Relaxed structures from a DFT study of the gas-phase protolysis WOCl4 + (CH3)2NNH2 → WO(CH3N(CH3)NH)Cl3 + HCl

They can include metastable forms and fragments. Learned potentials proposed many of the starting structures.

A free molecule (2 C, 3 Cl, 7 H, 2 N, 1 O and 1 W atoms, singlet), relaxed in ωB97X-D3(BJ):
16
pbc="F F F"
W -0.059 -0.346 -1.715
C -1.179 -0.106 1.394
H -1.103 0.618 2.221
H -2.116 0.048 0.852
H -1.147 -1.132 1.785
N -0.049 0.098 0.477
C 1.251 0.046 1.164
H 2.056 0.21 0.439
H 1.279 0.815 1.953
H 1.376 -0.947 1.614
N -0.224 1.128 -0.428
H 0.365 1.948 -0.334
Cl -1.785 -1.771 -1.086
Cl -0.545 -1.172 -3.835
Cl 0.42 1.575 -3
O 1.46 -1.013 -1.5

The reactants' complex (2 C, 4 Cl, 8 H, 2 N, 1 O and 1 W atoms, singlet), relaxed in ωB97X-D3(BJ):
18
pbc="F F F"
W -0.962 -0.65 2.203
Cl 1.246 -1.226 2.228
Cl -3.052 0.069 1.488
Cl -0.395 1.561 2.515
Cl -1.427 -2.685 1.211
O -1.369 -1.034 3.776
C 0.419 -0.141 -2.268
H -0.202 -1.003 -2.554
H 1.388 -0.235 -2.778
H -0.076 0.791 -2.614
N 0.643 -0.151 -0.827
C 1.494 0.955 -0.415
H 1.042 1.941 -0.659
H 1.678 0.91 0.664
H 2.455 0.868 -0.94
N -0.61 -0.061 -0.144
H -1.219 -0.758 -0.564
H -1.053 0.848 -0.322
